Relaxed surfaces of TiCuPt2 (P4/mmm)

Miller indices refer to the conventional cell with roughly a = 3.9 Å, c = 3.7 Å. A slab's termination, or an adsorbate's site, needn't be the most stable one. Unless it was free, the lattice is the bulk crystal's, which may come from another functional.

A (111) slab (4 Cu, 8 Pt and 4 Ti atoms), relaxed in r2SCAN:
16
Lattice="5.3912 0 0 -2.4837 4.785 0 0 0 21.3704" pbc="T T F"
Cu 4.066 0.805 7.344
Pt 1.391 0.778 7.384
Ti 0.147 3.186 7.38
Pt 2.858 3.192 7.384
Ti 2.509 1.751 9.426
Pt -0.196 1.755 9.591
Cu -1.433 4.146 9.602
Pt 1.259 4.15 9.591
Pt 2.257 0.268 11.78
Cu 1.01 2.662 11.769
Pt 3.709 2.658 11.78
Ti 4.944 0.272 11.943
Pt 0.668 1.246 13.987
Cu 3.385 1.219 14.027
Ti -0.571 3.623 13.992
Pt 2.109 3.618 13.987

A (111) slab with H added as an adsorbate (4 Cu, 1 H, 8 Pt and 4 Ti atoms), relaxed in r2SCAN with the first 8 atoms held:
17
Lattice="5.3912 0 0 -2.4837 4.785 0 0 0 21.3704" pbc="T T F"
Pt 1.393 0.777 6.133
Cu 4.067 0.804 6.094
Ti 0.15 3.185 6.129
Pt 2.859 3.19 6.133
Ti 2.51 1.751 8.176
Pt -0.195 1.755 8.341
Pt 1.26 4.15 8.341
Cu -1.432 4.146 8.351
Pt 2.271 0.259 10.532
Pt 3.724 2.649 10.532
Cu 1.024 2.653 10.509
Ti 4.975 0.253 10.665
Cu 3.46 1.174 12.732
Pt 0.752 1.2 12.753
Ti -0.557 3.615 12.768
Pt 2.189 3.564 12.753
H 0.971 2.686 13.859

A (111) slab with H added as an adsorbate (4 Cu, 1 H, 8 Pt and 4 Ti atoms), relaxed in r2SCAN with the first 8 atoms held:
17
Lattice="5.3912 0 0 -2.4837 4.785 0 0 0 21.3704" pbc="T T F"
Pt 1.393 0.777 6.133
Cu 4.067 0.804 6.094
Ti 0.15 3.185 6.129
Pt 2.859 3.19 6.133
Ti 2.51 1.751 8.176
Pt -0.195 1.755 8.341
Pt 1.26 4.15 8.341
Cu -1.432 4.146 8.351
Pt 3.729 2.62 10.521
Cu 1.024 2.655 10.502
Pt 2.235 0.247 10.559
Ti 4.958 0.232 10.651
Cu 3.473 1.197 12.743
Pt 2.212 3.612 12.718
Pt 0.801 1.255 12.753
Ti -0.499 3.655 12.774
H 0.21 1.956 14.102

A (111) slab with H added as an adsorbate (4 Cu, 1 H, 8 Pt and 4 Ti atoms), relaxed in r2SCAN with the first 8 atoms held:
17
Lattice="5.3912 0 0 -2.4837 4.785 0 0 0 21.3704" pbc="T T F"
Pt 1.393 0.777 6.133
Cu 4.067 0.804 6.094
Ti 0.15 3.185 6.129
Pt 2.859 3.19 6.133
Ti 2.51 1.751 8.176
Pt -0.195 1.755 8.341
Pt 1.26 4.15 8.341
Cu -1.432 4.146 8.351
Pt 2.231 0.252 10.528
Pt 3.685 2.637 10.516
Cu 1 2.664 10.519
Ti 4.941 0.3 10.683
Pt 2.192 3.648 12.698
Cu 3.422 1.218 12.812
Pt 0.692 1.333 12.781
Ti -0.496 3.652 12.762
H 2.014 0.639 13.808

A (111) slab with CO added as an adsorbate (1 C, 4 Cu, 1 O, 8 Pt and 4 Ti atoms), relaxed in r2SCAN with the first 8 atoms held:
18
Lattice="5.3912 0 0 -2.4837 4.785 0 0 0 21.3704" pbc="T T F"
Pt 1.393 0.777 6.133
Cu 4.067 0.804 6.094
Ti 0.15 3.185 6.129
Pt 2.859 3.19 6.133
Ti 2.51 1.751 8.176
Pt -0.195 1.755 8.341
Pt 1.26 4.15 8.341
Cu -1.432 4.146 8.351
Pt 2.263 0.26 10.52
Cu 1.016 2.658 10.503
Pt 3.718 2.657 10.522
Ti 4.965 0.257 10.671
Pt 0.694 1.233 12.706
Cu 3.409 1.211 12.74
Pt 2.135 3.599 12.714
Ti -0.536 3.62 12.866
C 0.224 3.344 14.795
O 0.581 3.216 15.875
